Relaxed structures from a DFT study of these cases:
- an O vacancy with 2 Al in place of 2 Hf beside it near the interface of amorphous HfO2 on amorphous In2O3
- an O vacancy near the interface of amorphous HfO2 on amorphous In2O3

They can include metastable forms and reference structures, such as a clean host or a free molecule. Learned potentials proposed many of the starting structures, and made any amorphous part.

A periodic cell (Al2Hf38In52O157), relaxed in r2SCAN:
249
Lattice="11 0 0 0 11 0 0 0 26.2338" pbc="T T T"
O 10.886 9.498 0.013
O 9.524 7.156 0.246
Hf 7.717 8.161 0.202
O 5.849 9.481 0.248
Hf 5.591 5.483 0.325
O 0.017 4.577 0.394
In 1.824 5.712 0.534
O 3.908 6.463 0.526
In 9.856 0.257 0.602
O 1.08 0.826 0.574
O 7.747 0.884 0.726
O 2.731 3.687 0.991
O 2.812 9.654 1.13
In 5.742 0.347 1.385
In 0.776 2.925 1.44
In 4.361 8.29 1.444
O 3.782 1.265 1.591
O 6.508 7.199 1.653
O 8.662 9.329 1.677
O 9.92 1.986 1.89
In 10.705 8.312 1.903
In 7.939 2.855 2.038
O 5.575 4.606 2.103
O 1.484 7.214 2.078
In 2.133 0.133 2.465
O 6.102 2.017 2.637
In 4.187 3.055 2.701
O 1.004 4.721 2.917
O 8.263 4.707 3.031
O 0.201 10.166 3.076
O 5.63 10.145 3.213
O 1.377 1.929 3.304
In 7.486 9.138 3.346
O 4.244 7.479 3.414
In 6.508 5.908 3.458
In 10.155 5.32 3.651
In 2.347 6.404 3.786
O 10.008 7.445 3.76
In 10.287 1.382 3.913
O 8.245 1.947 4.077
O 3.488 4.473 4.185
O 7.138 7.543 4.529
O 2.666 10.515 4.519
In 6.333 0.909 4.565
O 4.341 1.946 4.649
In 1.558 3.574 4.689
O 10.414 3.373 4.763
In 4.218 8.999 4.891
In 0.768 9.538 5.046
O 7.875 10.387 4.963
O 2.223 7.998 5.292
O 6.414 4.954 5.412
In 8.297 3.523 5.513
O 1.232 5.55 5.576
O 10.694 0.421 5.704
O 9.217 5.449 5.692
In 8.933 7.479 5.687
In 4.799 3.66 5.814
In 3.189 0.816 6.153
O 6.69 2.322 6.229
O 5.074 10.625 6.201
O 1.821 2.519 6.471
O 10.348 8.845 6.491
O 4.591 7.863 6.688
In 8.968 10.498 6.691
In 2.587 6.681 7.008
In 10.722 4.897 7.062
In 6.004 6.286 7.144
O 4.155 5.146 7.216
O 7.55 7.84 7.223
O 9.604 3.035 7.406
In 0.306 1.52 7.542
O 4.21 2.279 7.456
O 1.87 10.851 7.642
In 5.989 1.303 7.892
In 5.687 9.27 7.943
O 1.546 4.995 8.149
O 7.379 10.696 8.119
O 10.04 6.426 8.343
O 10.099 0.04 8.424
In 2.913 3.536 8.484
O 7.276 5.109 8.572
O 1.667 7.641 8.6
In 0.371 9.232 8.625
In 8.225 7.131 9.141
O 4.673 10.923 9.069
O 5.937 7.611 9.201
In 8.667 3.393 9.322
O 1.473 2.111 9.361
O 6.622 2.337 9.604
In 2.633 0.323 9.667
In 0.649 6.013 9.746
O 9.556 8.796 9.749
O 10.435 4.252 9.905
In 8.591 10.723 10.04
O 4.063 4.102 10.092
In 6.051 4.452 10.15
O 1.363 9.919 10.489
O 9.287 1.725 10.64
In 5.541 0.788 10.908
O 6.633 9.965 10.904
In 0.307 2.807 11.094
O 7.823 4.215 11.291
O 7.911 7.257 11.269
O 3.539 7.401 11.315
In 5.657 7.985 11.288
O 3.577 1.235 11.378
O 1.636 4.673 11.447
O 0.481 7.085 11.509
In 3.611 5.366 11.719
O 5.706 5.86 11.704
In 9.695 8.188 11.874
In 1.985 8.574 11.974
O 8.989 10.208 12.11
In 8.266 2.536 12.423
O 6.691 1.176 12.535
O 0.883 1.465 12.701
O 10.201 3.661 12.848
In 7.682 5.767 12.774
In 0.332 5.43 13.044
In 2.997 2.373 13.065
O 4.343 4 13.213
O 5.692 8.732 13.304
O 0.189 8.992 13.318
In 7.145 10.22 13.261
In 10.462 10.944 13.339
O 9.559 6.695 13.474
O 3.163 9.116 13.603
O 9.249 1.537 14.02
O 1.61 3.723 14.029
O 7.209 3.471 14.161
O 6.591 5.99 14.529
O 3.682 1.133 14.606
Hf 0.1 2.621 14.58
O 8.749 9.234 14.723
Al 4.514 8.527 14.803
In 2.257 10.525 14.761
Hf 5.427 4.291 14.894
O 0.941 6.314 14.858
O 6.928 0.38 15.162
O 0.499 0.557 15.155
Hf 10.478 7.975 15.167
Hf 7.965 2.217 15.614
O 9.677 3.656 15.632
O 1.211 8.877 15.68
O 3.486 4.246 15.847
Al 2.403 5.727 15.773
O 3.424 7.231 15.846
O 6.011 8.419 15.822
O 3.862 9.844 16.056
Hf 4.949 0.68 16.197
O 5.865 2.663 16.242
O 9.2 6.562 16.251
Hf 7.056 6.915 16.389
Hf 8.14 10.103 16.494
O 9.191 0.866 16.596
O 0.926 2.519 16.576
O 5.722 5.374 16.729
O 10.079 9.364 16.919
Hf 2.389 8.563 17.23
Hf 9.379 4.789 17.257
Hf 0.154 0.818 17.395
O 1.788 5.245 17.376
O 8.035 3.253 17.461
O 6.283 10.795 17.485
O 3.687 1.262 17.6
Hf 2.577 3.293 17.56
O 7.781 8.417 17.692
O 1.59 10.435 17.8
Hf 6.282 4.037 18.049
O 0.763 7.578 18.083
O 7.658 5.655 18.26
O 4.396 3.542 18.5
O 10.628 4.525 18.738
Hf 10.033 8.662 18.843
O 8.528 10.38 18.817
O 1.508 1.71 18.921
O 10.09 1.611 19.014
O 3.232 9.064 19.087
Hf 6.604 9.698 19.094
Hf 2.951 0.195 19.311
Hf 1.233 5.911 19.325
O 5.853 7.867 19.345
O 2.126 3.952 19.568
O 3.181 6.303 19.599
O 9.053 7.274 19.886
O 4.973 10.73 19.899
Hf 0.249 2.985 20.086
O 6.13 4.506 20.097
Hf 7.158 6.453 20.204
O 10.566 9.992 20.242
Hf 8.958 0.639 20.404
Hf 4.082 3.714 20.483
Hf 4.046 7.748 20.479
O 7.214 1.839 20.564
O 0.484 7.516 20.583
O 3.702 1.746 20.724
O 7.199 10.274 21.04
O 0.298 4.975 21.149
O 1.989 10.776 21.172
O 9.597 2.532 21.317
O 8.446 5.173 21.27
Hf 5.632 0.811 21.5
O 5.49 6.717 21.493
Hf 0.878 9.157 21.729
Hf 7.457 3.527 21.816
Hf 9.91 6.58 21.816
O 1.118 2.522 21.946
O 3.198 4.734 21.963
O 7.818 7.621 21.995
O 2.79 8.115 22.015
O 5.378 2.884 22.132
O 9.324 0.164 22.353
O 10.027 8.572 22.627
O 4.279 10.981 22.723
Hf 2.479 1.099 22.793
Hf 8.055 9.595 22.871
Hf 1.32 4.486 22.983
O 6.47 4.818 23.178
O 0.679 6.515 23.16
Hf 10.238 1.828 23.255
Hf 6.48 6.838 23.364
O 6.806 0.343 23.52
O 8.209 2.797 23.494
Hf 4.449 4.41 23.593
O 6.168 8.865 23.623
O 0.813 0.629 23.752
O 3.014 2.834 23.807
O 1.175 9.073 23.818
O 9.251 6.308 23.883
O 4.558 6.455 23.937
O 10.759 3.696 23.973
Hf 2.635 7.336 23.977
O 2.496 5.252 24.486
Hf 5.039 10.332 24.522
Hf 10.484 7.905 24.668
O 8.592 9.039 24.794
O 3.132 0.436 24.862
O 3.549 8.926 24.897
O 9.383 1.156 25.003
Hf 7.449 1.788 25.088
In 9.42 4.783 25.332
O 6.888 6.578 25.41
O 4.988 3.902 25.49
O 5.495 1.147 25.582
O 1.298 7.4 25.589
Hf 1.817 10.072 25.584
In 3.55 2.249 25.869
O 7.851 3.62 26.181

A periodic cell (Al2Hf38In52O157), relaxed in r2SCAN:
249
Lattice="11 0 0 0 11 0 0 0 26.2338" pbc="T T T"
O 10.903 9.496 0.012
Hf 7.731 8.163 0.207
O 5.865 9.486 0.239
Hf 5.569 5.508 0.331
O 9.539 7.171 0.262
O 0.035 4.573 0.368
O 3.897 6.493 0.543
In 9.876 0.255 0.611
O 1.087 0.831 0.572
In 1.822 5.723 0.556
O 7.762 0.876 0.726
O 2.737 3.695 0.992
O 2.822 9.657 1.131
In 5.752 0.354 1.378
In 0.778 2.933 1.438
In 4.38 8.312 1.484
O 3.787 1.268 1.584
O 6.495 7.224 1.671
O 8.653 9.329 1.694
O 9.919 1.997 1.886
In 10.685 8.317 1.919
In 7.939 2.86 2.038
O 5.565 4.62 2.103
O 1.463 7.225 2.092
In 2.13 0.138 2.462
O 6.096 2.028 2.631
In 4.177 3.062 2.698
O 0.976 4.731 2.91
O 8.261 4.721 3.01
O 0.181 10.184 3.063
O 5.613 10.14 3.19
O 1.372 1.938 3.301
O 4.215 7.492 3.446
In 7.46 9.118 3.353
In 6.511 5.895 3.469
In 10.138 5.341 3.679
In 2.322 6.415 3.801
O 9.984 7.471 3.797
In 10.278 1.399 3.906
O 8.225 1.945 4.081
O 3.466 4.472 4.18
O 2.634 10.519 4.515
In 6.303 0.909 4.564
O 4.326 1.937 4.648
O 7.114 7.531 4.55
In 1.532 3.588 4.686
O 10.389 3.381 4.765
In 4.169 9.001 4.928
In 0.72 9.551 5.041
O 7.806 10.377 4.981
O 2.172 8.014 5.311
O 6.394 4.926 5.421
In 8.27 3.504 5.533
O 1.182 5.564 5.566
O 10.645 0.425 5.692
O 9.173 5.447 5.698
In 8.887 7.476 5.742
In 4.766 3.647 5.816
In 3.148 0.822 6.157
O 5.021 10.611 6.231
O 6.669 2.281 6.255
O 1.791 2.535 6.459
O 10.286 8.877 6.501
O 4.533 7.851 6.725
In 8.89 10.539 6.696
In 2.538 6.688 7.019
In 10.669 4.908 7.079
O 4.101 5.144 7.179
In 5.949 6.267 7.155
O 7.464 7.828 7.252
O 9.549 3.046 7.405
In 0.27 1.529 7.524
O 4.169 2.287 7.472
O 1.829 10.885 7.623
In 5.929 1.297 7.933
In 5.609 9.257 7.99
O 1.494 5.013 8.143
O 7.311 10.684 8.191
O 9.977 6.486 8.318
O 10.019 0.075 8.397
In 2.877 3.557 8.498
O 7.216 5.129 8.609
O 1.631 7.668 8.617
In 0.267 9.225 8.565
O 4.612 10.907 9.124
In 8.142 7.146 9.182
O 1.402 2.157 9.331
In 8.594 3.399 9.318
O 5.871 7.638 9.288
O 6.564 2.356 9.632
In 2.554 0.363 9.693
In 0.591 6.047 9.732
O 9.454 8.815 9.752
O 10.355 4.299 9.874
O 4.007 4.334 10.023
In 8.568 10.751 10.055
In 6.003 4.475 10.21
O 1.153 10.007 10.353
O 9.247 1.747 10.637
In 5.457 0.781 10.964
In 0.272 2.882 11.064
O 6.507 9.929 11.092
O 3.566 1.566 11.184
O 7.784 4.224 11.316
O 7.847 7.265 11.332
O 1.577 4.726 11.422
In 5.552 7.987 11.399
O 0.405 7.137 11.475
O 3.463 7.425 11.566
In 3.559 5.371 11.789
O 5.667 5.878 11.785
In 1.859 8.683 11.83
In 9.614 8.205 11.898
O 8.951 10.249 12.131
In 8.248 2.534 12.429
O 6.641 1.204 12.565
O 0.863 1.557 12.647
In 7.673 5.753 12.821
O 2.88 10.151 12.76
O 10.186 3.697 12.85
In 0.322 5.465 13.041
In 3.011 2.347 13.052
O 4.362 3.993 13.232
In 10.538 10.983 13.248
O 0.1 8.98 13.32
In 7.081 10.22 13.275
O 9.558 6.679 13.5
O 5.525 8.748 13.502
O 9.272 1.532 13.996
O 1.644 3.76 14.014
O 7.249 3.507 14.182
Hf 0.141 2.631 14.539
O 6.593 6.041 14.593
In 2.357 10.537 14.638
O 3.73 1.238 14.674
O 8.701 9.129 14.746
O 0.999 6.334 14.848
Hf 5.457 4.291 14.911
O 0.561 0.576 15.1
Hf 10.519 7.995 15.139
Al 4.791 8.391 15.106
O 6.958 0.348 15.169
Hf 8.019 2.19 15.606
O 9.714 3.616 15.627
O 1.327 8.891 15.56
Al 2.45 5.708 15.752
O 3.53 7.208 15.815
O 3.541 4.244 15.86
O 3.947 9.8 15.914
O 6.233 8.436 16.076
Hf 5.001 0.696 16.182
O 5.924 2.643 16.25
O 9.296 6.492 16.275
Hf 7.228 6.827 16.485
Hf 8.165 10.047 16.492
O 9.229 0.821 16.564
O 0.971 2.526 16.558
O 5.811 5.335 16.772
O 10.155 9.353 16.863
Hf 2.37 8.577 17.214
Hf 0.2 0.809 17.337
Hf 9.464 4.712 17.273
O 1.84 5.246 17.367
O 8.101 3.197 17.474
O 6.311 10.764 17.499
O 3.753 1.209 17.618
Hf 2.621 3.282 17.562
O 7.982 8.355 17.796
O 1.631 10.423 17.765
Hf 6.348 3.981 18.072
O 0.796 7.577 18.056
O 7.752 5.6 18.284
O 4.451 3.502 18.498
O 10.71 4.485 18.747
Hf 10.017 8.639 18.807
O 8.566 10.393 18.79
O 1.574 1.7 18.893
O 10.159 1.582 18.992
O 3.291 9.052 19.027
Hf 6.651 9.68 19.104
Hf 3.006 0.175 19.309
Hf 1.29 5.901 19.331
O 5.92 7.834 19.322
O 2.188 3.942 19.564
O 3.227 6.31 19.6
O 9.126 7.226 19.917
O 5.01 10.654 19.949
Hf 0.314 2.949 20.083
O 6.174 4.488 20.108
Hf 7.21 6.435 20.228
O 10.575 9.953 20.23
Hf 9.017 0.619 20.391
Hf 4.135 3.681 20.486
Hf 4.099 7.759 20.467
O 7.254 1.818 20.559
O 0.553 7.487 20.582
O 3.759 1.714 20.712
O 7.264 10.252 21.031
O 0.353 4.949 21.146
O 2.014 10.759 21.159
O 9.654 2.497 21.304
O 8.493 5.141 21.284
Hf 5.688 0.78 21.525
O 5.526 6.724 21.493
Hf 0.905 9.136 21.718
Hf 7.491 3.504 21.818
Hf 9.965 6.548 21.819
O 1.173 2.497 21.94
O 3.247 4.709 21.956
O 7.852 7.596 21.999
O 2.837 8.108 22.006
O 5.42 2.857 22.143
O 9.37 0.139 22.349
O 10.06 8.545 22.625
O 4.304 10.966 22.727
Hf 2.516 1.077 22.797
Hf 8.098 9.574 22.865
Hf 1.367 4.463 22.981
O 6.501 4.809 23.172
O 0.718 6.492 23.157
Hf 10.274 1.799 23.255
Hf 6.511 6.828 23.377
O 6.832 0.334 23.493
O 8.253 2.784 23.493
Hf 4.483 4.399 23.597
O 6.199 8.857 23.616
O 0.85 0.61 23.76
O 3.044 2.821 23.806
O 1.2 9.056 23.811
O 9.282 6.292 23.893
O 4.593 6.445 23.949
O 10.799 3.671 23.957
Hf 2.661 7.325 23.973
O 2.535 5.241 24.477
Hf 5.061 10.315 24.528
Hf 10.506 7.894 24.678
O 8.612 9.025 24.792
O 3.158 0.428 24.87
O 3.568 8.92 24.89
O 9.407 1.129 24.997
Hf 7.477 1.773 25.086
In 9.441 4.742 25.305
O 6.904 6.572 25.427
O 5.001 3.908 25.503
O 5.519 1.145 25.568
O 1.319 7.39 25.585
Hf 1.833 10.065 25.579
In 3.564 2.249 25.871
O 7.883 3.589 26.167

A periodic cell (Al2Hf38In52O157, charge +1, net moment 1 μB), relaxed in r2SCAN:
249
Lattice="11 0 0 0 11 0 0 0 26.2338" pbc="T T T"
O 10.887 9.502 0.023
O 9.52 7.161 0.249
Hf 7.712 8.173 0.214
O 5.855 9.492 0.243
Hf 5.564 5.509 0.318
O 0.008 4.574 0.401
O 3.881 6.485 0.53
In 9.851 0.26 0.6
O 1.084 0.828 0.569
In 1.804 5.715 0.586
O 7.749 0.885 0.719
O 2.731 3.692 0.989
O 2.818 9.663 1.147
In 5.747 0.356 1.382
In 0.778 2.92 1.431
In 4.37 8.302 1.459
O 3.787 1.272 1.588
O 6.487 7.22 1.656
O 8.661 9.334 1.689
O 9.924 1.984 1.888
In 10.699 8.33 1.92
In 7.947 2.861 2.031
O 5.568 4.622 2.09
O 1.476 7.239 2.102
In 2.143 0.143 2.478
O 6.109 2.029 2.631
In 4.193 3.064 2.697
O 1.013 4.735 2.907
O 8.265 4.716 3.014
O 0.202 10.184 3.087
O 5.63 10.153 3.211
O 1.38 1.937 3.301
O 4.24 7.482 3.423
In 7.48 9.14 3.356
In 6.509 5.907 3.452
In 10.155 5.322 3.636
In 2.349 6.417 3.799
O 10.003 7.448 3.764
In 10.292 1.382 3.911
O 8.25 1.952 4.073
O 3.495 4.474 4.186
O 7.132 7.539 4.53
O 2.672 10.519 4.521
In 6.34 0.918 4.557
O 4.351 1.943 4.646
In 1.566 3.579 4.681
O 10.423 3.38 4.758
In 4.217 9.001 4.894
O 7.867 10.388 4.976
In 0.773 9.547 5.055
O 2.222 8.009 5.309
O 6.419 4.945 5.405
In 8.302 3.522 5.513
O 1.245 5.555 5.573
O 10.69 0.424 5.707
O 9.216 5.449 5.681
In 8.935 7.48 5.679
In 4.803 3.656 5.813
In 3.195 0.82 6.148
O 6.701 2.313 6.233
O 5.083 10.622 6.212
O 1.828 2.524 6.468
O 10.35 8.845 6.498
O 4.593 7.852 6.68
In 8.967 10.496 6.696
In 10.729 4.898 7.037
In 2.595 6.678 7.013
In 6.011 6.279 7.127
O 4.162 5.139 7.221
O 7.553 7.839 7.214
O 9.616 3.038 7.407
In 0.309 1.522 7.533
O 4.215 2.269 7.457
O 1.875 10.846 7.628
In 5.993 1.288 7.886
In 5.688 9.26 7.922
O 1.54 4.986 8.144
O 7.387 10.681 8.16
O 10.041 6.412 8.337
O 10.108 0.038 8.42
In 2.908 3.526 8.47
O 7.281 5.099 8.567
O 1.675 7.63 8.614
In 0.371 9.218 8.605
In 8.227 7.122 9.125
O 4.684 10.908 9.076
O 5.939 7.602 9.178
In 8.676 3.398 9.315
O 1.468 2.103 9.36
In 2.634 0.315 9.646
O 6.626 2.318 9.601
In 0.643 5.997 9.74
O 9.553 8.789 9.739
O 10.428 4.253 9.944
In 8.623 10.732 10.03
O 4.054 4.076 10.088
In 6.043 4.42 10.124
O 1.354 9.918 10.465
O 9.291 1.728 10.639
In 5.528 0.785 10.903
O 6.563 9.92 11.014
In 0.305 2.781 11.096
O 7.81 4.197 11.289
O 7.901 7.259 11.259
In 5.654 7.949 11.252
O 3.56 1.212 11.375
O 1.637 4.664 11.449
O 3.548 7.401 11.362
O 0.477 7.076 11.504
In 3.611 5.347 11.707
O 5.702 5.842 11.669
In 9.691 8.187 11.859
In 1.965 8.58 11.94
O 8.988 10.213 12.084
In 8.272 2.53 12.427
O 6.684 1.187 12.523
O 0.866 1.443 12.733
In 7.68 5.753 12.738
O 10.198 3.655 12.862
In 2.984 2.361 13.047
In 0.332 5.428 13.033
O 4.35 3.968 13.191
In 7.141 10.234 13.239
O 0.194 8.976 13.315
O 5.668 8.696 13.363
In 10.414 10.901 13.411
O 9.545 6.688 13.458
O 3.128 9.15 13.578
O 9.246 1.53 14.034
O 1.616 3.735 14.02
O 7.222 3.439 14.189
O 6.535 5.96 14.468
O 3.684 1.129 14.601
Hf 0.109 2.624 14.567
O 8.802 9.302 14.673
Al 4.387 8.523 14.772
In 2.24 10.553 14.755
Hf 5.419 4.246 14.872
O 0.925 6.308 14.877
O 6.945 0.351 15.148
O 0.496 0.572 15.196
Hf 10.475 7.946 15.158
O 6.074 8.427 15.511
Hf 7.976 2.183 15.631
O 9.677 3.607 15.661
O 1.179 8.92 15.707
O 3.492 4.244 15.839
Al 2.402 5.72 15.772
O 3.416 7.239 15.821
O 3.871 9.822 16.057
Hf 4.952 0.691 16.2
O 5.863 2.637 16.245
O 9.114 6.471 16.176
Hf 7.078 6.826 16.312
Hf 8.15 10.073 16.488
O 9.228 0.805 16.622
O 0.958 2.569 16.566
O 5.733 5.341 16.703
O 9.921 9.016 16.943
Hf 2.389 8.591 17.243
Hf 9.371 4.754 17.272
Hf 0.187 0.909 17.418
O 1.829 5.251 17.392
O 8.037 3.22 17.489
O 7.348 8.439 17.506
O 6.319 10.889 17.491
O 3.644 1.226 17.581
Hf 2.6 3.308 17.571
O 1.461 10.397 17.898
Hf 6.291 4.024 18.058
O 0.849 7.553 18.099
O 7.653 5.661 18.237
O 4.418 3.502 18.509
O 10.649 4.537 18.733
O 8.57 10.24 18.804
O 1.517 1.742 18.927
O 10.084 1.631 19.014
Hf 10.219 8.678 18.955
O 3.264 9.083 19.079
Hf 6.581 9.729 19.086
Hf 2.953 0.206 19.344
Hf 1.275 5.907 19.34
O 5.853 7.92 19.45
O 2.148 3.965 19.577
O 3.214 6.313 19.626
O 9.041 7.354 19.813
O 4.978 10.774 19.897
Hf 0.25 3.006 20.103
O 6.141 4.527 20.089
Hf 7.16 6.478 20.209
O 10.589 10.075 20.342
Hf 8.964 0.617 20.399
Hf 4.1 3.725 20.497
Hf 4.054 7.761 20.527
O 7.226 1.853 20.553
O 0.474 7.587 20.57
O 3.689 1.76 20.745
O 7.214 10.294 21.023
O 0.311 5.009 21.14
O 8.47 5.198 21.243
O 2.025 10.773 21.182
O 9.603 2.537 21.312
Hf 5.652 0.829 21.516
O 5.488 6.696 21.521
Hf 7.48 3.541 21.804
Hf 9.911 6.61 21.831
Hf 0.9 9.196 21.807
O 1.126 2.549 21.945
O 3.207 4.742 21.967
O 7.832 7.624 21.98
O 5.396 2.898 22.122
O 2.786 8.121 22.054
O 9.285 0.196 22.361
O 10.027 8.595 22.651
O 4.285 10.99 22.722
Hf 2.499 1.123 22.793
Hf 8.05 9.611 22.878
Hf 1.325 4.505 22.987
O 6.492 4.823 23.175
O 0.669 6.532 23.157
Hf 10.241 1.838 23.251
Hf 6.505 6.838 23.378
O 6.8 0.35 23.507
O 8.212 2.8 23.483
Hf 4.463 4.424 23.596
O 6.164 8.87 23.603
O 0.809 0.608 23.689
O 3.029 2.845 23.81
O 9.237 6.318 23.874
O 1.18 9.068 23.867
O 10.761 3.71 23.967
O 4.584 6.458 23.978
Hf 2.644 7.336 24.024
O 2.504 5.258 24.479
Hf 5.039 10.336 24.522
Hf 10.479 7.913 24.694
O 8.579 9.047 24.8
O 3.125 0.447 24.857
O 3.555 8.934 24.922
O 9.393 1.166 24.999
Hf 7.456 1.799 25.087
In 9.42 4.792 25.333
O 6.898 6.582 25.422
O 4.996 3.909 25.49
O 5.499 1.153 25.574
O 1.284 7.372 25.606
Hf 1.827 10.088 25.616
In 3.562 2.259 25.87
O 7.865 3.612 26.171

A periodic cell (Al2Hf38In52O157, charge +1, net moment 1 μB), relaxed in r2SCAN:
249
Lattice="11 0 0 0 11 0 0 0 26.2338" pbc="T T T"
O 10.894 9.497 0.026
Hf 7.72 8.156 0.215
Hf 5.579 5.495 0.318
O 9.523 7.158 0.258
O 5.851 9.481 0.254
O 0.002 4.57 0.409
O 3.89 6.464 0.531
In 9.849 0.253 0.6
O 1.088 0.827 0.568
In 1.806 5.706 0.589
O 7.748 0.881 0.719
O 2.731 3.687 0.992
O 2.817 9.663 1.143
In 5.749 0.351 1.385
In 0.78 2.914 1.427
In 4.36 8.291 1.437
O 3.792 1.272 1.592
O 6.504 7.198 1.648
O 8.672 9.342 1.68
O 9.927 1.981 1.882
In 10.714 8.337 1.92
In 7.951 2.861 2.033
O 5.58 4.618 2.097
O 1.493 7.248 2.098
In 2.147 0.148 2.472
O 6.114 2.028 2.628
In 4.198 3.069 2.696
O 1.021 4.753 2.908
O 8.255 4.697 3.078
O 0.214 10.191 3.099
O 5.653 10.159 3.222
O 1.39 1.947 3.301
O 4.262 7.484 3.41
In 7.511 9.159 3.357
In 6.495 5.93 3.457
In 10.162 5.337 3.632
In 2.362 6.43 3.799
O 10 7.457 3.753
In 10.304 1.385 3.907
O 8.265 1.944 4.064
O 3.502 4.492 4.185
In 6.358 0.927 4.55
O 7.144 7.561 4.528
O 2.702 10.534 4.512
O 4.364 1.97 4.642
O 10.429 3.392 4.745
In 1.57 3.596 4.679
In 4.249 9.017 4.871
O 7.899 10.395 4.984
In 0.806 9.576 5.07
O 2.243 8.024 5.302
O 6.418 4.985 5.417
In 8.316 3.556 5.47
O 1.26 5.57 5.586
O 10.718 0.451 5.712
O 9.239 5.474 5.693
In 8.947 7.504 5.677
In 4.812 3.684 5.809
In 3.224 0.845 6.133
O 6.721 2.354 6.202
O 5.131 10.655 6.181
O 1.857 2.556 6.469
O 10.372 8.864 6.499
O 4.615 7.875 6.659
In 9 10.525 6.7
In 2.611 6.701 7.013
In 10.745 4.934 7.058
In 6.02 6.3 7.142
O 4.172 5.156 7.242
O 7.569 7.871 7.218
O 9.648 3.069 7.416
In 0.337 1.56 7.535
O 4.245 2.293 7.454
O 1.905 10.869 7.592
In 6.032 1.306 7.838
In 5.738 9.276 7.889
O 1.558 5.016 8.171
O 7.436 10.715 8.175
O 10.057 6.463 8.348
O 10.154 0.065 8.421
In 2.932 3.55 8.466
O 7.292 5.121 8.584
O 1.695 7.658 8.614
In 0.373 9.227 8.603
O 4.73 10.907 9.003
In 8.233 7.15 9.133
O 5.931 7.607 9.154
In 8.702 3.435 9.322
O 1.505 2.124 9.366
In 2.674 0.31 9.588
O 6.666 2.34 9.562
In 0.659 6.046 9.758
O 9.554 8.833 9.754
O 10.445 4.305 9.955
In 8.706 10.795 10.045
O 4.05 4.042 10.136
In 6.041 4.423 10.124
O 1.367 9.953 10.434
O 9.343 1.783 10.654
In 5.611 0.777 10.808
O 6.543 9.899 11.025
In 0.373 2.872 11.114
O 7.874 7.28 11.247
In 5.614 7.954 11.224
O 3.65 1.117 11.301
O 7.802 4.218 11.305
O 3.512 7.419 11.339
O 1.623 4.738 11.521
O 0.434 7.134 11.511
In 3.595 5.371 11.724
O 5.674 5.849 11.666
In 9.644 8.246 11.874
In 1.932 8.622 11.926
O 8.95 10.276 12.121
In 8.3 2.557 12.437
O 6.679 1.227 12.487
In 7.629 5.789 12.745
O 1.139 1.79 12.815
O 10.231 3.712 12.88
In 3.178 2.268 12.95
In 0.265 5.54 13.073
O 4.296 3.976 13.225
In 7.035 10.253 13.213
O 0.148 9.007 13.338
O 5.633 8.657 13.355
O 9.461 6.746 13.462
O 3.1 9.161 13.553
In 10.162 10.781 13.75
O 9.295 1.616 14.045
O 7.208 3.422 14.209
O 1.52 4.217 14.384
O 6.492 5.937 14.489
O 3.739 1.097 14.582
Hf 0.199 2.731 14.561
Al 4.334 8.461 14.746
O 8.749 9.359 14.683
In 2.234 10.567 14.735
Hf 5.4 4.216 14.924
O 0.79 6.485 14.95
O 6.939 0.351 15.147
O 0.516 0.625 15.159
Hf 10.444 7.945 15.204
O 6.027 8.397 15.505
Hf 7.994 2.2 15.648
Al 2.24 5.513 15.617
O 9.694 3.608 15.688
O 3.329 7.142 15.709
O 1.137 9.01 15.726
O 3.544 4.128 15.906
O 3.845 9.773 16.039
Hf 4.952 0.656 16.211
O 9.054 6.473 16.183
O 5.886 2.601 16.282
Hf 7.031 6.808 16.333
Hf 8.103 10.079 16.532
O 9.236 0.777 16.601
O 0.997 2.529 16.571
O 5.722 5.302 16.739
O 9.874 9.011 16.96
Hf 2.365 8.506 17.177
Hf 9.363 4.763 17.283
O 1.784 5.184 17.337
Hf 0.193 0.888 17.426
O 8.054 3.211 17.509
O 7.307 8.43 17.51
O 6.306 10.873 17.514
O 3.623 1.168 17.575
Hf 2.622 3.274 17.582
O 1.403 10.345 17.949
Hf 6.297 3.986 18.09
O 0.806 7.506 18.056
O 7.639 5.643 18.262
O 4.44 3.421 18.545
O 10.632 4.51 18.744
O 8.545 10.232 18.811
O 1.512 1.706 18.945
O 10.077 1.604 19.011
Hf 10.224 8.668 18.959
O 3.253 9.034 19.018
Hf 6.561 9.7 19.111
Hf 2.925 0.149 19.333
Hf 1.266 5.87 19.296
O 5.844 7.886 19.448
O 2.151 3.943 19.576
O 3.2 6.29 19.586
O 9.032 7.348 19.817
O 4.95 10.718 19.92
Hf 0.247 2.981 20.102
O 6.135 4.504 20.115
Hf 7.153 6.457 20.223
Hf 8.958 0.597 20.405
O 10.565 10.056 20.363
Hf 4.096 3.68 20.514
O 0.475 7.57 20.544
Hf 4.032 7.737 20.496
O 7.213 1.831 20.556
O 3.681 1.72 20.765
O 7.203 10.271 21.035
O 0.312 4.99 21.134
O 8.471 5.176 21.247
O 2.019 10.737 21.184
O 9.599 2.513 21.312
Hf 5.641 0.801 21.524
O 5.468 6.69 21.52
Hf 7.473 3.522 21.808
Hf 9.915 6.588 21.823
Hf 0.895 9.164 21.805
O 1.124 2.528 21.945
O 3.208 4.727 21.967
O 7.826 7.601 21.989
O 2.784 8.099 22.042
O 5.391 2.869 22.138
O 9.274 0.182 22.372
O 10.024 8.571 22.649
O 4.28 10.96 22.731
Hf 2.499 1.101 22.79
Hf 8.051 9.591 22.884
Hf 1.326 4.49 22.977
O 0.683 6.524 23.138
O 6.481 4.812 23.17
Hf 10.242 1.82 23.252
Hf 6.48 6.829 23.373
O 6.795 0.339 23.515
O 8.214 2.799 23.492
Hf 4.455 4.408 23.602
O 6.167 8.86 23.618
O 0.809 0.592 23.696
O 3.026 2.827 23.809
O 9.262 6.298 23.879
O 1.179 9.052 23.865
O 10.769 3.691 23.968
O 4.571 6.444 23.982
Hf 2.638 7.319 24.015
O 2.498 5.24 24.478
Hf 5.038 10.323 24.532
Hf 10.479 7.896 24.694
O 8.588 9.037 24.804
O 3.127 0.437 24.859
O 3.55 8.918 24.926
O 9.391 1.16 25.003
Hf 7.451 1.788 25.087
In 9.424 4.763 25.322
O 6.9 6.574 25.412
O 4.997 3.895 25.494
O 5.496 1.141 25.579
O 1.28 7.351 25.603
Hf 1.825 10.081 25.608
In 3.559 2.249 25.871
O 7.859 3.612 26.18
